Relaxed surfaces of Ti2FeSi2 (C2/m)

Miller indices refer to the conventional cell with roughly a = 9.4 Å, b = 3.8 Å, c = 8.9 Å, beta = 117.8°. A slab's termination, or an adsorbate's site, needn't be the most stable one. Unless it was free, the lattice is the bulk crystal's, which may come from another functional.

A (22-5) slab (16 Fe, 32 Si and 32 Ti atoms), relaxed in r2SCAN:
80
Lattice="5.0412 0 0 0.3251 21.373 0 0 0 24.8728" pbc="T T F"
Fe 4.928 10.381 7.32
Si 0.813 5.47 7.408
Si 3.886 1.244 7.572
Ti 2.345 3.391 7.643
Ti 0.911 8.019 7.907
Si 3.377 8.807 8.147
Ti 3.41 6.199 8.241
Si 1.558 13.949 8.223
Fe 4.859 3.404 8.255
Ti 2.093 11.131 8.29
Fe 1.264 1.059 8.38
Si 4.772 12.45 8.35
Ti 4.292 15.233 8.789
Si 3.074 17.623 8.796
Ti 2.981 20.161 9.299
Fe 1.963 15.672 9.605
Ti 0.536 18.234 9.586
Fe 3.078 13.041 9.689
Si 0.436 20.827 9.658
Si 3.322 4.2 9.803
Ti 3.679 1.598 10.042
Si 1.335 2.763 9.964
Ti 0.904 5.499 10.031
Si 4.633 7.789 10.026
Ti 4.608 10.424 10.076
Ti 2.111 8.602 10.557
Si 1.999 11.258 10.781
Ti 0.687 13.504 10.825
Fe 3.637 5.99 11.038
Si 0.255 16.164 10.991
Si 3.366 14.713 11.186
Fe 4.79 3.404 11.362
Ti 2.97 17.5 11.394
Si 1.682 19.735 11.484
Ti 1.203 0.939 11.821
Ti 4.187 20.485 12.043
Si 1.919 6.649 12.248
Ti 2.377 3.922 12.303
Si 3.352 10.158 12.364
Fe 0.589 17.878 12.357
Si 3.667 1.699 12.514
Fe 1.713 15.352 12.521
Si 5.1 5.208 12.629
Ti 4.642 7.936 12.574
Ti 3.157 12.746 12.834
Ti 0.775 10.918 13.056
Si 0.621 13.496 13.393
Fe 2.229 8.453 13.516
Ti 4.374 15.731 13.483
Si 3.978 18.518 13.691
Fe 3.382 5.867 13.839
Si 2.047 17.066 13.887
Si 5.02 0.6 14.097
Ti 1.616 19.727 14.053
Ti 4.908 3.256 14.32
Ti 2.411 1.434 14.801
Ti 1.074 6.359 14.847
Ti 3.34 10.259 14.835
Si 2.386 4.069 14.851
Si 0.643 9.094 14.914
Si 3.697 7.657 15.074
Si 1.867 12.404 15.219
Fe 4.266 20.19 15.188
Ti 1.767 14.997 15.291
Fe 0.34 17.558 15.273
Ti 4.363 13.069 15.579
Si 4.27 15.608 16.082
Ti 3.052 17.997 16.088
Fe 0.714 10.799 16.498
Si 2.572 20.78 16.527
Ti 4.925 0.726 16.588
Ti 3.609 5.659 16.637
Fe 2.16 8.454 16.623
Si 3.642 3.051 16.731
Si 0.745 19.282 16.654
Ti 1.067 3.838 16.971
Ti 4.674 8.466 17.234
Si 3.134 10.615 17.304
Si 1.165 6.388 17.469
Fe 2.091 1.477 17.558

A (22-3) slab (16 Fe, 32 Si and 32 Ti atoms), relaxed in r2SCAN:
80
Lattice="5.0412 0 0 -1.9002 17.467 0 0 0 27.6637" pbc="T T F"
Si 0.919 7.077 7.52
Si 2.244 12.074 7.743
Fe 0.128 4.902 7.963
Fe -0.411 11.639 8.448
Ti 3.821 2.255 8.457
Ti 3.509 7.218 8.455
Ti 0.682 14.056 8.459
Si 1.329 2.953 8.59
Ti 0.985 9.27 8.705
Si 2.975 4.674 8.79
Si -0.782 16.131 8.874
Fe 3.206 13.921 9.049
Si 3.493 9.723 9.204
Ti 1.796 16.549 9.869
Ti 1.014 6.144 9.955
Ti 1.144 0.914 10.131
Fe -0.309 3.501 10.189
Ti 2.021 11.629 10.21
Si -0.333 12.749 10.475
Fe 3.54 6.041 10.624
Si -0.345 8.159 10.63
Si 3.622 1.48 10.814
Si 1.674 14.182 10.754
Ti 2.332 3.641 11.309
Ti 2.162 8.645 11.378
Ti -0.723 15.292 11.375
Ti -0.457 10.47 11.739
Si 0.001 4.817 12.018
Fe 3.123 12.934 12.001
Si 3.025 17.421 12.125
Si 1.975 6.221 12.316
Fe 1.978 15.419 12.519
Si 2.035 10.953 12.59
Ti 2.368 0.563 12.878
Ti -0.203 2.433 13.034
Ti -0.39 7.314 13.026
Ti 0.717 13.096 13.055
Fe 3.406 4.973 13.514
Si 2.254 3.006 13.84
Si 3.358 9.405 13.823
Si 3.44 14.213 13.778
Si 0.272 15.665 13.885
Fe 2.206 7.438 14.149
Ti 0.96 5.096 14.637
Ti 0.774 9.978 14.629
Ti 2.995 16.782 14.608
Ti 3.244 11.848 14.785
Si 3.578 1.457 15.073
Fe 1.735 14.459 15.144
Si 3.637 6.189 15.348
Si 0.687 12.457 15.538
Si 0.57 7.593 15.645
Fe 0.589 16.944 15.662
Ti 1.028 1.941 15.924
Ti 3.45 3.766 16.285
Ti -0.606 14.586 16.288
Ti 3.28 8.77 16.354
Si 1.991 10.931 16.849
Si 2.038 15.696 16.909
Si 0.916 4.251 17.033
Fe 2.072 6.369 17.039
Si -0.995 17.128 17.188
Ti 3.592 0.782 17.452
Fe 0.881 8.91 17.474
Ti -0.573 11.497 17.532
Ti -0.444 6.266 17.708
Ti 1.916 13.329 17.794
Si 2.119 2.687 18.459
Fe 0.506 15.957 18.614
Si -0.548 13.747 18.789
Si 2.637 7.737 18.873
Ti 4.627 3.139 18.958
Si -0.758 9.458 19.072
Fe 0.983 0.772 19.215
Ti 2.103 5.193 19.208
Ti 1.791 10.156 19.206
Ti 3.03 15.822 19.204
Fe 0.443 7.508 19.699
Si 3.368 0.338 19.92
Si -0.348 5.333 20.143

A (40-3) slab (12 Fe, 24 Si and 24 Ti atoms), relaxed in r2SCAN:
60
Lattice="3.7676 0 0 -1.8838 16.8233 0 0 0 27.703" pbc="T T F"
Si 1.884 14.711 7.377
Ti 0 16.48 7.643
Si 1.884 2.245 7.734
Fe 1.884 12.51 8.076
Si 0 11.249 8.256
Ti 1.884 9.484 8.461
Ti 0 3.951 8.559
Fe 0 1.408 8.782
Ti 0 14.01 9.235
Si 1.884 15.914 9.41
Si 1.884 5.441 9.629
Ti 0 7.231 9.83
Fe 1.884 3.144 9.902
Si 0 9.77 10.139
Ti 1.884 0.457 10.493
Ti 1.884 11.713 10.489
Si 0 2.395 10.883
Fe 1.884 8.991 10.973
Ti 0 4.902 11.543
Si 1.884 6.727 11.653
Si 0 12.982 11.734
Ti 1.884 14.843 11.828
Fe 0 10.711 12.158
Si 0 0.522 12.39
Ti 1.884 2.469 12.823
Ti 0 8.045 12.756
Si 1.884 9.996 13.054
Fe 0 16.618 13.291
Ti 1.884 12.495 13.653
Si 0 14.346 13.717
Si 0 3.806 13.986
Ti 1.884 5.656 14.051
Fe 0 1.534 14.412
Si 1.884 8.156 14.651
Ti 0 10.107 14.948
Ti 1.884 15.683 14.881
Si 1.884 0.807 15.313
Fe 0 7.441 15.547
Ti 1.884 3.309 15.875
Si 0 5.169 15.969
Si 1.884 11.425 16.051
Ti 0 13.25 16.161
Fe 1.884 9.16 16.731
Si 0 15.757 16.82
Ti 0 0.872 17.21
Ti 1.884 6.438 17.214
Si 0 8.382 17.565
Fe 1.884 15.008 17.801
Ti 0 10.922 17.875
Si 1.884 12.711 18.074
Si 1.884 2.238 18.293
Ti 0 4.142 18.468
Fe 0 16.745 18.921
Ti 0 14.202 19.144
Ti 1.884 8.667 19.243
Si 0 6.904 19.448
Fe 1.884 5.643 19.627
Si 1.884 15.908 19.969
Ti 0 1.672 20.06
Si 1.884 3.441 20.325

A (310) slab (20 Fe, 40 Si and 40 Ti atoms), relaxed in r2SCAN:
100
Lattice="7.3351 0 0 2.0026 17.1023 0 0 0 26.1128" pbc="T T F"
Si 1.233 6.305 7.443
Si 2.18 4.146 7.698
Ti 6.801 4.416 7.672
Si 8.05 9.902 7.962
Si 3.453 1.463 8.116
Ti 3.789 6.105 8.051
Fe 5.715 2.034 8.325
Fe 2.909 10.449 8.389
Si 6.989 0.032 8.589
Si 4.301 8.559 8.563
Ti 6.781 7.677 8.708
Fe 2.066 8.035 8.713
Ti 1.076 2.18 8.781
Ti 5.791 10.646 8.806
Ti 4.214 16.336 8.816
Fe 6.747 16.695 8.789
Ti 3.894 3.63 9.623
Si 3.124 14.108 9.611
Si 5.743 5.563 9.711
Ti 8.512 12.053 9.66
Ti 1.126 5.249 9.948
Si 3.948 11.952 9.888
Si 6.633 3.406 10.044
Ti 5.726 13.763 9.993
Fe 7.761 9.682 10.294
Fe 3.035 1.04 10.418
Si 0.849 0.49 10.693
Si 5.568 8.998 10.67
Ti 5.648 1.197 10.784
Ti 3.053 9.746 10.824
Ti 8.571 15.394 10.795
Ti 3.886 6.837 10.855
Si 1.387 7.64 10.859
Si 6.04 16.128 10.894
Fe 6.613 7.092 11.206
Fe 3.889 15.646 11.195
Si 2.905 4.665 11.839
Ti 5.731 11.322 11.804
Si 7.587 13.231 11.81
Ti 1.078 2.775 11.866
Si 3.803 2.458 12.099
Si 8.498 11.01 12.096
Ti 2.963 12.947 12.081
Ti 5.582 4.382 12.153
Fe 0.145 0.067 12.728
Fe 4.825 8.632 12.696
Si 2.679 8.113 12.878
Si 7.343 16.665 12.857
Ti 2.762 0.304 13.033
Ti 7.444 8.851 13.031
Ti 1.069 5.941 13.08
Ti 5.75 14.488 13.078
Si 5.834 6.679 13.234
Si 3.172 15.23 13.255
Fe 3.687 6.16 13.415
Fe 8.367 14.726 13.384
Ti 5.549 1.846 14.031
Si 7.349 3.783 14.016
Ti 2.93 10.411 13.958
Si 4.709 12.334 14.013
Ti 7.434 12.018 14.246
Si 0.925 1.562 14.302
Ti 2.781 3.471 14.307
Si 5.607 10.127 14.272
Fe 1.899 7.7 14.906
Fe 6.625 16.249 14.917
Si 4.474 15.767 15.218
Ti 5.459 5.047 15.288
Si 7.125 7.153 15.253
Ti 4.626 7.955 15.257
Ti 2.864 13.596 15.328
Ti 1.943 16.501 15.317
Si 2.945 5.795 15.442
Si 7.663 14.302 15.418
Fe 5.477 13.753 15.694
Fe 0.751 5.11 15.818
Ti 2.786 1.03 16.118
Si 1.879 11.386 16.068
Si 4.565 2.841 16.224
Ti 7.386 9.543 16.164
Si 2.769 9.229 16.401
Si 5.387 0.685 16.501
Ti 7.335 2.74 16.452
Ti 4.619 11.162 16.489
Ti 2.721 4.147 17.306
Ti 7.436 12.612 17.331
Fe 3.767 15.2 17.323
Ti 6.301 15.559 17.295
Fe 6.446 6.758 17.399
Ti 1.731 7.115 17.404
Si 4.211 6.234 17.549
Si 8.858 14.761 17.523
Fe 5.603 4.344 17.723
Fe 2.797 12.759 17.787
Si 5.059 13.33 17.995
Ti 4.724 8.688 18.06
Si 7.798 4.891 18.151
Ti 1.712 10.377 18.44
Si 6.332 10.647 18.413
Si 7.279 8.488 18.669

A (11-2) slab (16 Fe, 32 Si and 32 Ti atoms), relaxed in r2SCAN:
80
Lattice="5.0412 0 0 1.733 19.2025 0 0 0 26.331" pbc="T T F"
Si 2.577 4.075 7.507
Si 5.964 13.677 7.507
Ti 0.935 6.048 7.994
Ti 4.322 15.65 7.994
Si 4.529 8.199 8.132
Si 2.875 17.8 8.132
Fe 4.857 3.576 8.389
Fe 3.203 13.177 8.389
Fe 3.486 6.024 8.611
Fe 1.832 15.625 8.611
Ti 1.212 1.066 8.985
Ti 2.057 8.75 9.043
Ti 4.599 10.667 8.985
Ti 5.444 18.351 9.043
Si 3.72 1.747 9.399
Si 2.066 11.348 9.399
Ti 2.289 3.879 9.999
Ti 5.676 13.481 9.999
Si 4.992 5.065 10.184
Si 3.338 14.666 10.184
Si 1.929 6.509 10.257
Si 5.316 16.11 10.257
Ti 4.565 7.746 10.715
Ti 2.911 17.347 10.715
Si 4.95 0.405 11.073
Si 3.295 10.006 11.073
Ti 2.412 1.089 11.727
Ti 4.844 2.937 11.678
Fe 3.392 5.465 11.653
Ti 5.799 10.691 11.727
Ti 3.19 12.538 11.678
Fe 1.738 15.066 11.653
Fe 2.231 8.079 11.773
Fe 5.618 17.68 11.773
Si 2.256 3.614 12.465
Si 5.644 13.215 12.465
Ti 0.974 5.82 12.706
Ti 4.361 15.421 12.706
Si 5.566 8.502 13.113
Si 3.912 18.103 13.113
Si 3.68 7.024 13.218
Si 2.026 16.626 13.218
Ti 4.884 0.105 13.625
Ti 3.23 9.706 13.625
Si 3.602 2.312 13.866
Si 1.948 11.913 13.866
Ti 3.446 4.836 14.604
Fe 1.973 7.448 14.558
Ti 1.792 14.437 14.604
Fe 5.361 17.049 14.558
Fe 2.467 0.46 14.678
Ti 1.015 2.988 14.653
Fe 5.854 10.062 14.678
Ti 4.402 12.59 14.653
Si 0.909 5.521 15.258
Si 4.296 15.122 15.258
Ti 4.681 7.781 15.616
Ti 3.027 17.382 15.616
Si 0.867 0.86 16.147
Si 2.276 9.018 16.074
Si 4.254 10.462 16.147
Si 5.663 18.619 16.074
Ti 3.57 2.046 16.332
Ti 1.915 11.647 16.332
Si 2.139 4.178 16.932
Si 5.526 13.78 16.932
Ti 4.647 4.859 17.346
Ti 2.148 6.776 17.288
Ti 2.993 14.46 17.346
Ti 5.535 16.378 17.288
Fe 5.76 9.502 17.72
Fe 4.106 19.104 17.72
Fe 1.002 2.35 17.942
Fe 4.389 11.951 17.942
Si 4.717 7.328 18.199
Si 3.063 16.929 18.199
Ti 3.27 9.478 18.337
Ti 6.657 19.08 18.337
Si 3.281 1.85 18.824
Si 1.627 11.451 18.824

A (40-1) slab (12 Fe, 24 Si and 24 Ti atoms, net moment 0.8 μB), relaxed in r2SCAN:
60
Lattice="3.7676 0 0 1.8838 16.2653 0 0 0 29.736" pbc="T T F"
Ti 1.884 13.636 7.583
Si 3.768 11.649 7.724
Si 3.768 15.426 7.966
Ti 3.768 9.376 9.062
Fe 1.884 11.371 9.087
Fe 3.768 13.434 9.199
Ti 1.884 15.771 9.621
Ti 3.768 5.784 9.725
Si 1.884 7.661 9.803
Si 1.884 3.857 9.999
Si 1.884 13.33 10.376
Si 1.884 9.808 10.867
Ti 3.768 11.522 11.108
Ti 1.884 1.519 11.253
Fe 3.768 3.751 11.293
Fe 1.884 5.842 11.275
Ti 3.768 8.217 11.725
Ti 3.768 14.491 11.915
Si 1.884 16.218 12.191
Si 3.768 5.745 12.506
Si 1.884 12.622 12.656
Si 3.768 2.166 13.067
Ti 1.884 3.904 13.201
Ti 1.884 10.2 13.47
Fe 3.768 12.508 13.792
Fe 1.884 14.568 13.808
Ti 1.884 0.601 14.038
Ti 1.884 6.868 14.101
Si 3.768 8.619 14.379
Si 3.768 4.989 14.785
Si 3.768 14.458 14.951
Si 3.768 10.827 15.357
Ti 1.884 12.579 15.635
Ti 3.768 2.581 15.698
Fe 1.884 4.878 15.928
Fe 3.768 6.938 15.944
Ti 1.884 9.247 16.266
Ti 1.884 15.543 16.535
Si 1.884 1.015 16.669
Si 1.884 6.825 17.08
Si 3.768 13.701 17.23
Si 1.884 3.228 17.545
Ti 3.768 4.955 17.821
Ti 3.768 11.23 18.012
Fe 3.768 15.696 18.443
Ti 3.768 1.663 18.483
Fe 1.884 13.604 18.461
Ti 3.768 7.924 18.628
Si 1.884 9.638 18.869
Si 1.884 6.117 19.36
Si 1.884 15.59 19.737
Si 1.884 11.786 19.933
Ti 3.768 13.663 20.011
Ti 1.884 3.675 20.115
Fe 3.768 6.013 20.537
Fe 1.884 8.076 20.649
Ti 3.768 10.071 20.674
Si 3.768 4.02 21.77
Si 3.768 7.798 22.012
Ti 1.884 5.811 22.153

A (10-1) slab (12 Fe, 24 Si and 24 Ti atoms), relaxed in r2SCAN:
60
Lattice="3.7676 0 0 0 18.9169 0 0 0 25.2963" pbc="T T F"
Ti 1.884 3.824 7.509
Ti 1.884 13.282 7.509
Si 0 5.601 7.709
Si 1.884 9.175 7.676
Si 0 15.059 7.709
Si 1.884 18.633 7.676
Fe 1.884 6.875 7.825
Fe 1.884 16.334 7.825
Ti 0 1.374 8.346
Ti 0 10.832 8.346
Si 0 3.755 9.219
Si 0 13.213 9.219
Ti 0 8.053 9.307
Ti 0 17.511 9.307
Fe 1.884 2.783 9.838
Fe 1.884 12.241 9.838
Si 1.884 0.397 9.949
Si 1.884 9.856 9.949
Ti 1.884 5.544 10.005
Ti 1.884 15.003 10.005
Ti 0 1.417 11.351
Fe 0 4.169 11.398
Ti 0 10.875 11.351
Fe 0 13.627 11.398
Si 0 6.473 11.518
Si 0 15.932 11.518
Si 1.884 3.256 12.088
Ti 1.884 8.257 12.057
Si 1.884 12.715 12.088
Ti 1.884 17.716 12.057
Si 1.884 1.091 13.208
Ti 1.884 5.548 13.239
Si 1.884 10.549 13.208
Ti 1.884 15.007 13.239
Si 0 7.332 13.779
Si 0 16.791 13.779
Fe 0 0.178 13.898
Ti 0 2.93 13.946
Fe 0 9.637 13.898
Ti 0 12.389 13.946
Si 1.884 3.95 15.347
Ti 1.884 8.261 15.292
Si 1.884 13.408 15.347
Ti 1.884 17.72 15.292
Fe 1.884 1.565 15.458
Fe 1.884 11.023 15.458
Ti 0 5.753 15.99
Ti 0 15.211 15.99
Si 0 0.592 16.078
Si 0 10.051 16.078
Ti 0 2.974 16.95
Ti 0 12.432 16.95
Fe 1.884 6.93 17.471
Fe 1.884 16.389 17.471
Si 1.884 4.631 17.62
Si 0 8.205 17.587
Si 1.884 14.089 17.62
Si 0 17.663 17.587
Ti 1.884 0.523 17.787
Ti 1.884 9.982 17.787

A (20-3) slab (16 Fe, 32 Si and 32 Ti atoms), relaxed in r2SCAN:
80
Lattice="3.7676 0 0 0 25.2723 0 0 0 26.1512" pbc="T T F"
Si 0 2.271 7.342
Si 1.884 14.907 7.342
Fe 1.884 0.938 7.653
Si 1.884 6.86 7.675
Fe 0 13.574 7.653
Si 0 19.496 7.675
Ti 1.884 11.894 8.522
Ti 0 24.53 8.522
Ti 0 8.466 8.629
Ti 1.884 21.102 8.629
Ti 1.884 3.308 8.865
Ti 0 15.945 8.865
Ti 0 5.732 9.09
Ti 1.884 18.368 9.09
Fe 0 1.566 9.561
Fe 1.884 14.202 9.561
Si 1.884 0.464 9.966
Si 1.884 7.221 9.998
Si 0 10.688 9.986
Si 0 13.1 9.966
Si 0 19.857 9.998
Si 1.884 23.324 9.986
Fe 1.884 9.49 10.468
Fe 0 22.126 10.468
Si 0 3.616 10.567
Si 1.884 16.253 10.567
Ti 1.884 12.005 11.537
Ti 0 24.641 11.537
Ti 1.884 5.125 11.573
Ti 0 7.765 11.608
Ti 0 17.762 11.573
Ti 1.884 20.401 11.608
Ti 1.884 2.194 11.873
Ti 0 14.83 11.873
Fe 0 10.409 12.332
Fe 1.884 23.046 12.332
Si 1.884 9.316 12.791
Si 0 21.952 12.791
Si 0 3.713 12.943
Si 1.884 16.349 12.943
Si 0 12.567 13.208
Si 1.884 25.203 13.208
Si 1.884 6.963 13.36
Si 0 19.6 13.36
Fe 0 5.87 13.819
Fe 1.884 18.506 13.819
Ti 0 1.449 14.278
Ti 1.884 14.085 14.278
Ti 0 8.514 14.543
Ti 1.884 21.15 14.543
Ti 1.884 4.275 14.615
Ti 1.884 11.154 14.578
Ti 0 16.911 14.615
Ti 0 23.79 14.578
Si 1.884 0.027 15.584
Si 0 12.663 15.584
Fe 1.884 6.79 15.683
Fe 0 19.426 15.683
Si 0 3.18 16.185
Si 0 5.591 16.166
Si 1.884 9.059 16.153
Si 1.884 15.816 16.185
Si 1.884 18.227 16.166
Si 0 21.695 16.153
Fe 1.884 2.078 16.59
Fe 0 14.714 16.59
Ti 0 10.548 17.061
Ti 1.884 23.184 17.061
Ti 0 0.335 17.287
Ti 1.884 12.971 17.287
Ti 0 7.814 17.522
Ti 1.884 20.45 17.522
Ti 1.884 4.385 17.629
Ti 0 17.021 17.629
Fe 0 2.706 18.498
Si 1.884 9.419 18.476
Fe 1.884 15.342 18.498
Si 0 22.055 18.476
Si 1.884 1.372 18.809
Si 0 14.008 18.809

A (403) slab (16 Fe, 32 Si and 32 Ti atoms, net moment 0.8 μB), relaxed in r2SCAN with the first 31 atoms held:
80
Lattice="3.7676 0 0 1.8838 27.4298 0 0 0 26.488" pbc="T T F"
Fe 3.768 4.776 11.428
Ti 1.884 8.865 11.443
Ti 1.884 12.052 11.432
Ti 3.768 14.669 11.396
Ti 3.768 17.856 11.385
Fe 1.884 21.945 11.401
Si 1.884 19.722 11.848
Si 3.768 25.934 11.792
Si 3.768 22.623 12.33
Si 1.884 16.411 12.387
Ti 1.884 2.863 12.747
Ti 1.884 6.05 12.736
Ti 3.768 0.246 12.783
Fe 3.768 10.139 12.751
Fe 3.768 20.4 12.778
Ti 1.884 24.489 12.794
Si 1.884 14.128 13.142
Si 3.768 7.916 13.199
Si 3.768 4.604 13.737
Si 1.884 10.817 13.681
Fe 1.884 8.593 14.128
Ti 3.768 12.682 14.144
Ti 3.768 15.87 14.133
Ti 1.884 18.486 14.097
Ti 1.884 21.674 14.086
Fe 3.768 25.763 14.101
Si 3.768 2.322 14.493
Si 3.768 23.539 14.549
Si 1.884 26.44 15.031
Si 3.768 20.228 15.087
Ti 3.768 6.68 15.447
Fe 3.768 2.227 7.394
Si 1.884 27.397 7.78
Si 1.884 6.88 7.869
Si 1.884 3.211 8.176
Fe 1.884 0.868 8.69
Ti 3.768 5.164 8.697
Ti 3.768 8.309 8.828
Fe 3.768 18.007 8.761
Ti 1.884 10.756 8.853
Si 3.768 15.724 8.938
Ti 1.884 14.04 8.974
Si 1.884 22.498 9.179
Si 1.884 18.868 9.61
Si 3.768 12.542 9.665
Ti 3.768 2.219 9.977
Fe 1.884 16.49 10.005
Fe 1.884 6.316 10.087
Ti 3.768 20.805 10.075
Ti 3.768 23.904 10.125
Ti 1.884 26.527 10.126
Si 1.884 4.084 10.432
Si 3.768 10.313 10.499
Si 3.768 7.002 11.007
Si 1.884 0.792 11.052
Ti 3.768 9.878 15.47
Fe 1.884 14.09 15.533
Fe 1.884 24.227 15.464
Ti 1.884 0.876 15.556
Ti 1.884 4.088 15.565
Si 1.884 11.773 15.841
Si 3.768 17.991 15.902
Si 1.884 8.395 16.36
Ti 1.884 16.411 16.494
Si 3.768 14.717 16.684
Ti 1.884 19.785 16.717
Ti 3.768 22.231 16.723
Fe 3.768 12.454 16.809
Ti 3.768 25.355 16.807
Fe 3.768 2.222 16.906
Si 1.884 6.212 17.257
Si 1.884 27.276 17.291
Si 1.884 23.653 17.681
Ti 3.768 4.673 17.898
Si 1.884 2.984 17.983
Ti 3.768 8.033 18.029
Ti 1.884 10.403 17.984
Ti 1.884 13.29 18.136
Fe 1.884 0.7 18.152
Si 3.768 11.707 19.051

A (40-3) slab (12 Fe, 24 Si and 24 Ti atoms, net moment 1.6 μB), relaxed in r2SCAN:
60
Lattice="3.7676 0 0 -1.8838 16.8233 0 0 0 28.6316" pbc="T T F"
Si 1.884 11.497 7.13
Ti 0 13.164 7.897
Fe 0 10.524 8.085
Si 0 8.204 8.696
Ti 1.884 6.512 8.897
Si 1.884 14.659 8.961
Si 1.884 2.354 9.233
Ti 0 16.499 9.217
Fe 1.884 12.346 9.288
Ti 1.884 9.587 9.801
Ti 0 4.087 10.008
Si 0 11.571 10.212
Fe 0 1.38 10.253
Ti 0 14.105 10.893
Si 1.884 15.921 10.984
Si 1.884 5.353 11.187
Ti 0 7.188 11.172
Fe 1.884 3.073 11.454
Si 0 9.703 11.72
Ti 1.884 0.44 12.069
Ti 1.884 11.663 12.168
Si 0 2.37 12.407
Fe 1.884 8.987 12.65
Ti 0 4.879 13.08
Si 1.884 6.724 13.128
Si 0 13.003 13.323
Ti 1.884 14.846 13.382
Fe 0 10.732 13.749
Si 0 0.52 13.96
Ti 0 8.06 14.269
Ti 1.884 2.468 14.363
Si 1.884 10.008 14.672
Fe 0 16.619 14.883
Ti 1.884 12.505 15.25
Si 0 14.347 15.309
Si 0 3.803 15.503
Ti 1.884 5.648 15.552
Fe 0 1.54 15.982
Si 1.884 8.157 16.225
Ti 1.884 15.687 16.463
Ti 0 10.087 16.563
Si 1.884 0.824 16.912
Fe 0 7.455 17.177
Si 0 5.174 17.444
Ti 1.884 3.34 17.46
Si 1.884 11.429 17.648
Ti 0 13.245 17.739
Fe 1.884 9.147 18.378
Si 0 15.78 18.42
Ti 1.884 6.44 18.623
Ti 0 0.94 18.831
Fe 1.884 15.004 19.344
Si 0 8.174 19.399
Ti 0 10.852 19.415
Ti 0 4.015 19.735
Si 1.884 12.691 19.671
Si 1.884 2.323 19.936
Fe 1.884 0.004 20.547
Ti 0 14.187 20.734
Si 1.884 15.853 21.502

A (40-1) slab (12 Fe, 24 Si and 24 Ti atoms, net moment 2.9 μB), relaxed in r2SCAN:
60
Lattice="3.7676 0 0 1.8838 16.2653 0 0 0 28.3724" pbc="T T F"
Si 3.768 5.388 7.492
Si 3.768 10.401 7.887
Fe 3.768 7.659 8.31
Ti 1.884 12.08 8.315
Ti 3.768 2.867 8.374
Fe 1.884 4.58 8.373
Si 1.884 1.117 9.129
Ti 1.884 9.294 9.078
Ti 1.884 15.543 9.076
Si 3.768 13.606 9.271
Si 1.884 6.715 9.467
Si 1.884 3.23 10.255
Ti 3.768 4.992 10.36
Ti 3.768 11.243 10.509
Fe 1.884 13.498 10.623
Fe 3.768 15.549 10.596
Ti 3.768 1.642 11.059
Ti 3.768 7.94 11.198
Si 1.884 9.682 11.592
Si 1.884 6.083 11.866
Si 1.884 15.46 11.85
Si 1.884 11.919 12.385
Ti 3.768 13.646 12.542
Ti 1.884 3.687 12.788
Fe 3.768 5.951 13.068
Fe 1.884 7.984 13.085
Ti 1.884 0.318 13.45
Ti 3.768 10.337 13.377
Si 3.768 2.076 13.707
Si 1.884 14.724 14.143
Si 3.768 7.904 14.229
Si 3.768 4.287 14.665
Ti 1.884 6.045 14.923
Ti 1.884 12.291 14.996
Fe 3.768 0.412 15.305
Fe 3.768 14.644 15.288
Ti 1.884 2.676 15.584
Ti 1.884 8.982 15.831
Si 3.768 10.709 15.987
Si 1.884 0.28 16.507
Si 3.768 7.169 16.522
Si 3.768 12.947 16.78
Ti 1.884 14.688 17.175
Ti 3.768 4.721 17.314
Fe 3.768 9.13 17.749
Fe 1.884 7.079 17.777
Ti 1.884 11.386 17.863
Ti 3.768 1.371 18.013
Si 1.884 3.133 18.117
Si 3.768 15.913 18.906
Si 1.884 9.022 19.102
Si 1.884 5.246 19.243
Ti 3.768 7.085 19.297
Ti 3.768 13.334 19.295
Fe 1.884 1.782 20
Ti 3.768 3.496 19.998
Ti 3.768 10.549 20.057
Fe 1.884 14.969 20.062
Si 1.884 12.227 20.485
Si 3.768 0.975 20.881
